Relaxed point defects in CuMg2GaS4 (I-42m)

Each is one defect in a periodic cell, named by the atoms that it adds and removes. Nearby atoms may have rearranged, and its site needn't be the most stable one. Unless it was free, the lattice is the bulk crystal's, which may come from another functional.

One Cu vacancy (Cu11Ga12Mg24S48, charge -1), relaxed in r2SCAN:
95
Lattice="-8.2403 -8.2403 -5.4599 8.2403 -8.2403 -5.4599 5.4935 -5.4935 10.9197" pbc="T T T"
Mg -0.014 -13.747 -8.233
S 1.352 -15.133 -6.749
S 4.105 -12.374 -6.726
S -1.34 -12.345 -6.736
Cu -2.728 -13.751 -5.475
Cu 2.723 -13.752 -5.458
Ga -0.003 -10.992 -5.463
Ga 5.485 -10.997 -5.497
Cu -2.747 -8.241 -5.461
Cu 2.757 -8.241 -5.46
S 4.132 -15.136 -4.19
S 6.831 -12.351 -4.192
S 1.345 -12.342 -4.182
S 4.133 -9.651 -4.192
S -1.348 -9.637 -4.186
S -4.132 -6.834 -4.196
S 1.354 -6.849 -4.188
S 6.805 -6.808 -4.194
Mg 8.262 -10.981 -2.77
Mg -5.502 -8.263 -2.771
Mg 5.507 -8.226 -2.77
Mg 2.736 -16.488 -2.731
Mg -0.013 -13.735 -2.728
Mg 5.49 -13.736 -2.737
Mg -2.752 -10.994 -2.727
Mg 2.749 -10.987 -2.73
Mg -0.002 -8.238 -2.725
Mg -2.755 -5.488 -2.733
Mg 2.754 -5.488 -2.727
S 4.083 -17.865 -1.272
S 1.388 -15.081 -1.271
S 6.884 -15.085 -1.272
S -1.396 -12.381 -1.258
S 4.097 -12.388 -1.267
S -4.098 -9.589 -1.271
S 1.391 -9.596 -1.264
S 6.883 -9.605 -1.287
S -1.396 -6.884 -1.269
S 4.103 -6.901 -1.274
S 1.408 -4.112 -1.265
Cu 5.495 -16.488 -0.006
Ga -2.749 -13.728 0.03
Ga 2.744 -13.737 0.008
Ga 8.244 -13.737 -0.002
Cu 0 -10.987 0.01
Cu 5.495 -10.984 -0.009
Ga -2.748 -8.243 -0.002
Ga 2.749 -8.238 -0.002
Ga 8.241 -8.247 -0.032
Cu 0.001 -5.49 0.001
Ga 2.754 -2.757 0.034
S 6.903 -17.866 1.263
S -1.396 -15.081 1.288
S 4.102 -15.092 1.271
S 9.595 -15.076 1.275
S -4.106 -12.373 1.283
S 1.397 -12.387 1.274
S 6.885 -12.381 1.265
S -1.402 -9.589 1.272
S 4.099 -9.595 1.271
S 9.587 -9.594 1.256
S 1.396 -6.892 1.273
S 6.897 -6.902 1.262
S 4.135 -4.135 1.27
S 1.434 -1.435 1.266
Mg 2.74 -16.49 2.733
Mg 8.246 -16.487 2.728
Mg 5.497 -13.737 2.728
Mg 2.742 -10.985 2.735
Mg 8.243 -10.986 2.727
Mg 0.001 -8.248 2.734
Mg 5.491 -8.235 2.73
Mg 2.751 -5.489 2.733
Mg -0.009 -13.715 2.772
Mg 10.998 -13.75 2.768
Mg -2.728 -10.999 2.768
S 1.363 -15.142 4.196
S 6.847 -15.128 4.193
S -1.313 -12.301 4.191
S 4.148 -12.342 4.19
S 9.623 -12.325 4.192
S 1.39 -9.598 4.192
S 6.841 -9.633 4.186
S 4.151 -6.836 4.197
S 1.347 -4.143 4.19
Ga 0.009 -10.979 5.422
Ga 5.493 -10.986 5.466
Ga 10.979 -10.979 5.493
Cu 2.767 -8.224 5.476
Cu 8.218 -8.22 5.458
Cu 2.752 -2.751 5.456
S 4.155 -9.633 6.737
S 9.602 -9.604 6.726
Mg 5.478 -8.229 8.233
S 4.058 -6.928 9.652

Mg in place of one Ga atom (Cu12Ga11Mg25S48, charge -1), relaxed in r2SCAN:
96
Lattice="-8.2403 -8.2403 -5.4599 8.2403 -8.2403 -5.4599 5.4935 -5.4935 10.9197" pbc="T T T"
Mg 0.037 -13.736 -8.192
S 1.431 -15.053 -6.795
S -1.351 -12.341 -6.737
S 4.155 -12.323 -6.741
Cu -2.753 -13.718 -5.457
Cu 2.769 -13.717 -5.465
Ga 0.002 -11.005 -5.456
Ga 5.5 -10.983 -5.467
Cu 2.727 -8.246 -5.458
S 4.14 -15.13 -4.183
S 6.85 -12.356 -4.219
S -4.156 -12.321 -4.193
S 1.357 -12.341 -4.181
S -6.85 -9.627 -4.19
S -1.352 -9.639 -4.196
S 4.125 -9.641 -4.212
S -4.117 -6.845 -4.22
S 1.342 -6.846 -4.188
S 6.848 -6.847 -4.18
Mg 2.743 -16.515 -2.727
Mg -0.031 -13.735 -2.728
Mg 5.488 -13.723 -2.74
Mg -2.748 -10.989 -2.727
Mg 2.75 -10.99 -2.731
Mg 8.211 -10.985 -2.734
Mg -0.002 -8.25 -2.73
Mg 5.494 -8.274 -2.731
Mg -5.495 -8.207 -2.735
Mg -2.753 -5.498 -2.73
Mg 2.75 -5.498 -2.731
S 1.387 -15.093 -1.273
S 6.888 -15.069 -1.276
S 4.08 -12.399 -1.266
S 6.813 -9.67 -1.335
S -4.1 -9.591 -1.279
S 1.396 -9.593 -1.266
S -1.398 -6.898 -1.277
S 4.1 -6.886 -1.277
S 1.395 -4.095 -1.28
S 4.12 -17.873 -1.244
S -1.39 -12.359 -1.245
Cu 5.499 -21.963 0.003
Ga 2.759 -19.238 0.007
Cu 5.504 -16.46 -0.002
Ga -2.738 -13.735 0.004
Ga 2.73 -13.745 -0.008
Ga 8.241 -13.714 -0.003
Cu -5.477 -11 0.005
Cu 0.004 -10.972 0.017
Cu 5.473 -10.999 -0.01
Ga -2.763 -8.241 -0.001
Ga 2.761 -8.24 -0.003
Mg 8.242 -8.24 -0.001
Cu 0.005 -5.502 -0.021
Ga 2.734 -2.735 0.007
S 6.899 -17.853 1.248
S 4.094 -15.085 1.27
S 9.585 -15.074 1.278
S -4.081 -12.396 1.279
S 1.395 -12.378 1.277
S 6.888 -12.378 1.274
S 9.667 -9.67 1.335
S -1.396 -9.578 1.28
S 4.101 -9.59 1.277
S 1.4 -6.883 1.26
S 6.813 -6.814 1.335
Mg 2.75 -16.488 2.729
Mg 8.238 -16.478 2.732
Mg -0.003 -13.732 2.729
Mg 5.499 -13.734 2.719
Mg 10.985 -13.725 2.734
Mg -2.752 -10.98 2.732
Mg 2.751 -10.979 2.728
Mg 8.273 -10.987 2.734
Mg 0.002 -8.224 2.728
Mg 5.495 -8.206 2.735
Mg 2.752 -5.489 2.732
S 1.35 -15.13 4.182
S 6.835 -15.132 4.189
S 9.633 -12.36 4.22
S -1.35 -12.334 4.186
S 4.145 -12.341 4.182
S 1.355 -9.624 4.186
S 6.841 -9.64 4.188
S 4.122 -6.843 4.218
S 1.357 -4.138 4.183
Cu 2.758 -13.742 5.442
Ga 0.005 -10.983 5.458
Ga 5.493 -10.981 5.453
Cu 8.244 -8.251 5.452
Cu 2.734 -8.236 5.476
S 4.136 -9.636 6.732
S 9.635 -9.64 6.728
S 6.856 -6.857 6.73
Mg 5.489 -8.237 8.188
S 4.109 -6.875 9.65
